Relaxed structures from a DFT study of these cases:
- an O vacancy with added 2 H near the interface of amorphous Al2O3 on amorphous InGaZnO4
- an O vacancy near the interface of amorphous Al2O3 on amorphous InGaZnO4

They can include metastable forms and reference structures, such as a clean host or a free molecule. Learned potentials proposed many of the starting structures, and made any amorphous part.

A periodic cell (Al52Ga20H2In20O157Zn20, charge +1, net moment 1 μB), relaxed in HSE06:
271
Lattice="11 0 0 0 11 0 0 0 25.6374" pbc="T T T"
H 4.327 9.459 0.226
Ga 8.318 3.73 0.281
O 7.531 9.441 0.303
O 0.322 9.911 0.288
In 2.532 3.92 0.447
Zn 6.796 0.204 0.574
O 5.677 7.097 0.602
Zn 3.648 0.774 0.665
O 8.934 5.337 1.036
In 3.541 7.283 1.03
H 4.41 9.601 0.958
Ga 5.706 5.222 1.084
In 10.916 6.143 1.148
O 1.44 7.723 1.129
In 9.409 9.101 1.099
O 5.846 3.186 1.173
O 3.844 5.269 1.332
O 9.075 2.688 1.595
Zn 10.971 2.892 1.649
O 0.383 0.979 1.734
O 2.995 2.28 1.68
Zn 1.563 9.631 1.881
O 5.251 0.313 2.037
O 0.86 4.499 2.195
Ga 5.71 2.032 2.549
O 9.677 7.495 2.514
O 8.841 10.483 2.616
O 6.341 5.603 2.883
Zn 8.419 5.757 2.898
O 4.249 7.858 2.963
Ga 10.405 0.301 3.119
Ga 2.824 2.028 3.47
Zn 8.759 2.786 3.504
O 0.419 9.703 3.504
In 4.248 9.939 3.54
O 7.117 1.8 3.678
O 1.113 6.727 3.701
O 4.592 2.64 3.906
Zn 4.992 4.672 4.037
Ga 1.32 4.874 3.972
Ga 10.761 7.942 3.952
O 2.858 0.357 4.182
O 9.168 4.505 4.229
In 6.058 7.404 4.247
Zn 2.929 7.129 4.272
O 6.119 9.475 4.275
O 10.036 1.488 4.444
O 1.623 3.005 4.382
In 7.622 10.895 4.426
O 3.191 5.185 4.56
O 7.903 6.973 5.055
Zn 1.586 10.093 5.05
O 3.048 8.829 5.166
O 6.173 4.128 5.52
Ga 5.643 2.349 5.557
Zn 0.032 2.794 5.638
O 10.672 8.082 5.741
O 0.765 4.852 5.85
In 8.199 5.04 5.942
O 8.878 10.154 5.878
O 6.618 0.909 6.057
O 5.079 6.82 6.053
In 2.695 3.984 6.336
O 4.058 2.268 6.568
Zn 0.285 6.491 6.706
In 8.723 8.219 6.706
O 0.95 10.669 6.794
In 3.949 8.262 6.977
Zn 2.707 0.865 7.104
O 9.683 2.506 7.141
In 9.912 0.405 7.153
O 1.417 2.493 7.171
Zn 5.591 5.37 7.38
O 9.399 6.256 7.364
O 4.207 10.352 7.358
O 1.817 7.579 7.598
O 7.399 4.455 7.783
O 6.997 8.79 7.83
In 6.38 10.825 7.804
O 3.924 4.473 7.94
Ga 0.893 9.165 7.894
Ga 4.316 2.71 8.526
O 10.164 8.912 8.476
O 8.341 0.389 8.553
In 8.003 2.584 8.553
O 5.996 1.918 8.653
In 0.196 3.052 8.787
Zn 8.519 5.546 9.006
O 3.265 1.152 9.086
O 4.2 8.292 9.081
Ga 3.858 10.187 9.244
O 10.857 0.998 9.32
O 5.867 6.081 9.282
O 1.96 9.708 9.365
O 9.418 3.85 9.642
Zn 2.24 7.54 9.594
In 6.286 8.117 9.669
O 5.619 10.421 9.918
Zn 1.577 0.505 10.011
O 1.593 3.912 10.021
Ga 9.96 7.968 10.092
O 8.294 7.099 10.212
O 4.439 3.418 10.357
Ga 4.667 5.275 10.394
O 0.441 6.952 10.407
In 9.312 0.257 10.536
Zn 5.97 1.392 10.577
O 7.898 1.798 10.713
O 3.17 6.387 10.805
Ga 2.788 3.02 11.182
O 9.72 9.385 11.302
O 2.059 1.403 11.61
In 1.167 5.357 11.63
In 9.124 3.111 11.716
O 3.388 9.341 11.849
O 5.391 5.914 12.045
Zn 7.479 6.388 11.991
Ga 4.199 7.503 12.006
O 5.897 8.441 11.988
O 5.172 1.237 12.293
O 10.93 3.71 12.305
Zn 5.024 10.326 12.329
O 10.066 1.041 12.482
O 2.788 4.217 12.545
O 8.073 4.673 12.486
Ga 0.867 1.242 12.976
Ga 9.789 8.932 13.104
O 8.28 7.801 13.253
Ga 2.275 9.121 13.325
O 0.526 8.285 13.432
Zn 4.315 4.864 13.457
O 3.231 7.362 13.534
Ga 5.932 2.032 13.718
O 0.575 5.628 13.663
O 7.795 2.214 13.789
Ga 6.665 8.467 13.814
O 1.485 10.757 13.877
O 5.857 3.834 14.045
Al 0.039 4.015 14.106
Al 7.713 4.102 14.111
O 6.242 10.219 14.084
O 0.823 2.423 14.337
O 9.501 10.01 14.562
Al 0.63 6.999 14.668
In 9.275 1.115 14.808
O 9.402 3.843 14.871
O 7.432 5.609 15.087
O 3.061 9.247 15.115
O 5.713 7.628 15.25
Al 3.609 7.523 15.343
O 5.321 1.47 15.407
O 4.103 5.708 15.356
O 10.172 7.276 15.604
Al 1.891 10.458 15.627
Al 6.172 10.947 15.694
O 3.043 3.396 15.806
O 1.949 6.782 15.77
Al 5.796 5.725 15.861
O 0.658 4.26 16.031
Al 9.802 9.018 16.027
Al 1.366 2.514 16.073
Al 2.433 5.05 16.082
Al 8.618 6.524 16.079
O 7.818 0.332 16.238
O 2.207 1.001 16.311
Al 4.577 2.784 16.42
O 8.166 8.292 16.358
O 0.428 9.696 16.386
O 10.481 1.889 16.482
Al 9.782 3.588 16.687
O 5.717 4.133 16.805
O 5.511 9.769 16.812
Al 6.495 8.243 16.953
O 8.923 5.173 17.215
O 8.051 2.838 17.257
O 3.938 7.681 17.293
O 6.651 6.417 17.387
Al 7.264 4.358 17.635
O 2.704 10.186 17.723
Al 7.888 1.177 17.791
O 4.268 1.954 17.931
O 2.494 5.213 17.852
Al 4.161 9.328 17.851
Al 2.614 1.066 18.146
O 1.512 2.592 18.058
Al 0.963 9.603 18.097
Al 2.707 6.883 18.323
O 10.313 3.538 18.507
O 1.361 7.964 18.568
O 10.192 9.118 18.609
O 6.471 0.555 18.652
Al 10.874 1.812 18.67
Al 1.144 4.315 18.662
O 6.722 8.514 18.729
O 9.308 0.849 18.782
O 0.844 0.224 18.858
O 0.12 5.765 18.925
Al 9.453 5.075 19.226
Al 7.204 6.809 19.165
O 7.465 4.773 19.343
O 8.941 6.857 19.344
Al 10.692 7.462 19.299
Al 5.104 1.534 19.468
O 4.538 9.369 19.635
Al 9.489 10.337 19.676
Al 6.373 9.993 19.795
O 3.328 0.909 19.889
O 3.462 6.751 19.925
O 1.892 4.248 20.347
O 5.995 2.826 20.431
O 5.952 6.412 20.367
O 0.451 1.935 20.474
O 7.992 10.177 20.498
Al 0.964 0.218 20.748
Al 4.841 7.786 20.721
Al 6.157 4.644 20.788
O 5.566 0.384 20.887
O 2.05 9.771 20.863
Al 3.734 10.489 20.926
O 9.774 4.726 20.956
Al 2.957 5.493 21.044
O 0.1 7.496 21.029
O 10.426 10.413 21.127
Al 1.322 3.012 21.487
O 6.19 8.815 21.457
O 4.376 4.585 21.626
Al 6.617 1.694 21.785
Al 0.062 5.792 21.818
Al 1.662 8.179 21.776
O 3.61 8.233 21.999
O 1.832 6.291 22.146
Al 7.613 9.614 22.119
O 8.286 2.346 22.239
O 7.203 4.861 22.298
Al 8.879 4.186 22.387
O 2.705 2.448 22.512
O 1.012 0.471 22.577
O 0.462 3.992 22.639
O 3.857 10.915 22.734
Al 4.151 3.378 22.9
Al 10.616 10.244 22.9
O 7.033 0.118 22.982
O 9.06 9.068 23.007
O 5.643 2.453 23.086
O 9.816 5.937 23.121
Al 2.49 0.849 23.331
O 0.782 8.863 23.3
O 5.039 6.425 23.597
Al 4.169 7.894 23.607
Al 5.378 10.812 23.629
Al 6.59 5.743 23.71
Al 9.296 7.458 23.783
Al 8.706 1.694 23.855
O 10.011 0.518 24.215
O 9.328 3.522 24.196
O 7.601 7.135 24.214
O 5.417 9.107 24.187
Al 0.101 3.94 24.322
O 4.059 3.461 24.673
O 2.874 8.053 24.782
O 2.213 0.515 25.018
Al 5.759 2.681 24.965
Al 1.063 8.418 25.03
O 5.208 0.833 25.081
O 6.682 4.55 25.073
O 7.51 1.935 25.163
O 0.989 5.154 25.224
Al 6.56 8.177 25.203
O 0.631 2.582 25.329
O 10.277 7.693 25.256
Al 0.474 0.741 25.529
